Relaxed surfaces of LaNbHf2N2C2 (R-3m)

Miller indices refer to the conventional cell with roughly a = 3.3 Å, c = 32.9 Å. A slab's termination, or an adsorbate's site, needn't be the most stable one. Unless it was free, the lattice is the bulk crystal's, which may come from another functional.

A (01-18) slab (10 C, 10 Hf, 5 La, 10 N and 5 Nb atoms), relaxed in r2SCAN:
40
Lattice="3.2728 0 0 0 13.5198 0 0 0 25.4703" pbc="T T F"
La 1.636 5.732 7.83
N 0 3.635 7.905
C 0 0.413 8.061
Hf 1.636 2.07 8.076
N 0 7.657 8.134
C 0 10.812 8.175
Hf 1.636 9.213 8.282
Nb 1.636 12.359 8.303
N 1.636 2.021 10.15
Hf 0 0.502 10.384
La 0 4.049 10.395
N 1.636 6.024 10.399
C 1.636 9.185 10.43
C 1.636 12.383 10.365
Hf 0 7.553 10.47
Nb 0 10.751 10.515
N 0 0.406 12.567
La 1.636 2.428 12.735
C 0 7.581 12.735
Nb 1.636 9.188 12.735
C 0 10.794 12.735
Hf 1.636 12.41 12.663
Hf 1.636 5.966 12.807
N 0 4.45 12.903
Nb 0 7.625 14.956
C 1.636 9.191 15.04
Hf 0 10.823 15
La 0 0.807 15.075
Hf 0 4.354 15.087
C 1.636 5.993 15.106
N 1.636 12.352 15.072
N 1.636 2.835 15.321
Nb 1.636 6.017 17.167
Hf 1.636 9.163 17.188
C 0 7.564 17.295
N 0 10.718 17.336
Hf 1.636 2.786 17.394
C 0 4.443 17.409
N 0 1.221 17.566
La 1.636 12.644 17.641

A (01-15) slab (16 C, 16 Hf, 8 La, 16 N and 8 Nb atoms), relaxed in r2SCAN:
64
Lattice="6.5457 0 0 1.6364 12.1644 0 0 0 26.0876" pbc="T T F"
La 1.639 11.225 6.979
N 3.145 9.934 7.906
N 6.676 9.935 7.905
Hf 4.909 8.591 8.529
Hf 1.636 8.488 8.619
C 3.301 7.012 8.9
C 6.518 7.014 8.903
Nb 1.636 5.516 9.443
Nb 4.91 5.561 9.433
C 3.267 4.028 9.54
C 6.55 4.036 9.541
Hf 1.639 2.481 9.944
Hf 4.908 2.496 9.939
N 6.545 0.959 9.982
N 3.273 0.978 10.129
La 3.294 11.221 10.178
La 6.523 11.229 10.173
N 4.909 9.098 10.548
N 1.636 9.075 10.614
Hf 3.278 7.623 11.148
Hf 6.54 7.621 11.148
C 1.636 6.013 11.446
C 4.909 6.018 11.449
Nb 3.272 4.434 11.86
Nb 6.548 4.424 11.866
C 1.633 2.868 12.049
C 4.914 2.869 12.047
Hf 3.273 1.277 12.407
Hf 6.546 1.263 12.423
N 3.267 11.944 12.726
N 6.551 11.944 12.723
La 1.636 9.959 13.048
La 4.91 9.967 13.04
N 3.279 7.983 13.362
N 6.54 7.982 13.364
Hf 1.637 6.485 13.68
Hf 4.909 6.499 13.664
C 3.277 4.894 14.039
C 6.541 4.893 14.041
Nb 1.637 3.328 14.228
Nb 4.907 3.337 14.221
C 3.273 1.749 14.642
C 6.546 1.743 14.638
Hf 1.631 0.138 14.94
Hf 4.915 0.141 14.94
N 1.637 10.828 15.54
N 4.91 10.851 15.474
La 3.252 8.705 15.91
La 6.569 8.697 15.915
N 1.636 6.784 15.958
Hf 3.271 5.28 16.143
Hf 6.547 5.265 16.149
N 4.91 6.803 16.105
C 1.642 3.734 16.548
C 4.905 3.726 16.546
Nb 3.273 2.246 16.645
Nb 6.545 2.2 16.655
C 1.609 0.75 17.188
C 4.936 0.748 17.185
Hf 4.91 11.438 17.469
Hf 1.636 11.335 17.559
N 3.401 9.992 18.181
N 6.416 9.991 18.183
La 4.907 8.701 19.108

A (0001) slab (4 C, 4 Hf, 2 La, 4 N and 2 Nb atoms), relaxed in r2SCAN:
16
Lattice="3.2728 0 0 0 5.6687 0 0 0 26.8497" pbc="T T F"
La 0 5.481 8.143
N 1.636 0.843 9.529
N 0 3.861 9.679
Hf 0 1.919 10.774
Hf 1.636 4.687 10.907
C 1.636 2.81 12.122
C 0 0.026 12.157
Nb 1.636 0.945 13.425
Nb 0 3.779 13.425
C 0 1.864 14.693
C 1.636 4.749 14.728
Hf 1.636 2.871 15.942
Hf 0 5.639 16.075
N 0 3.697 17.171
N 1.636 1.047 17.321
La 0 2.078 18.706

A (0 1 -1 11) slab (20 C, 20 Hf, 10 La, 20 N and 10 Nb atoms), relaxed in r2SCAN:
80
Lattice="6.5457 0 0 1.6364 15.2861 0 0 0 26.0325" pbc="T T F"
La 6.546 0.712 7.593
N 1.543 2.187 8.296
N 5.004 2.188 8.295
Hf 3.273 3.54 8.627
Hf 6.546 3.697 8.72
C 1.665 5.183 8.841
C 4.882 5.183 8.842
Nb 3.273 6.624 9.217
Nb 6.545 6.694 9.213
C 1.627 8.202 9.204
C 4.919 8.198 9.208
Hf 3.271 9.803 9.418
Hf 6.547 9.825 9.425
N 1.638 11.342 9.442
N 4.907 11.344 9.39
La 3.288 13.319 9.642
La 6.526 13.339 9.654
N 6.545 0.087 10.076
N 3.274 0.033 10.288
Hf 1.66 1.549 10.468
Hf 4.887 1.552 10.469
C 3.273 3.188 10.75
C 6.546 3.213 10.799
Nb 1.647 4.73 11.137
Nb 4.898 4.73 11.138
C 3.273 6.346 11.272
C 6.546 6.362 11.261
Hf 1.637 7.956 11.526
Hf 4.909 7.957 11.524
N 3.274 9.475 11.47
N 6.545 9.482 11.481
La 1.637 11.43 11.963
La 4.909 11.439 11.955
N 3.265 13.399 12.27
N 6.552 13.399 12.268
Hf 1.637 14.908 12.459
Hf 4.908 14.901 12.458
C 1.63 1.235 12.718
C 4.915 1.234 12.719
Nb 3.272 2.815 13.011
Nb 6.547 2.836 13.022
C 1.642 4.416 13.315
C 4.903 4.417 13.314
Hf 3.272 6.029 13.573
Hf 6.547 6.036 13.575
N 1.644 7.538 13.763
N 4.902 7.538 13.764
La 3.272 9.507 14.069
La 6.546 9.498 14.077
Hf 3.272 12.981 14.507
Hf 6.546 12.98 14.509
N 1.636 11.462 14.563
N 4.91 11.456 14.552
C 1.636 14.591 14.761
C 4.909 14.575 14.771
Nb 1.625 0.921 14.896
Nb 4.921 0.921 14.895
C 3.272 2.438 15.233
C 6.546 2.463 15.282
Hf 1.613 4.102 15.565
Hf 4.932 4.099 15.564
N 6.545 5.618 15.745
N 3.273 5.564 15.956
La 1.621 7.618 16.391
La 4.929 7.598 16.379
N 3.271 9.595 16.59
N 6.548 9.593 16.642
Hf 1.638 11.134 16.614
Hf 4.908 11.112 16.608
C 3.283 12.735 16.829
C 6.536 12.739 16.825
Nb 4.91 14.243 16.82
Nb 1.636 14.313 16.816
C 1.608 0.468 17.191
C 4.937 0.468 17.191
Hf 3.273 1.954 17.313
Hf 6.546 2.111 17.405
N 1.73 3.464 17.737
N 4.815 3.463 17.737
La 3.273 4.939 18.439
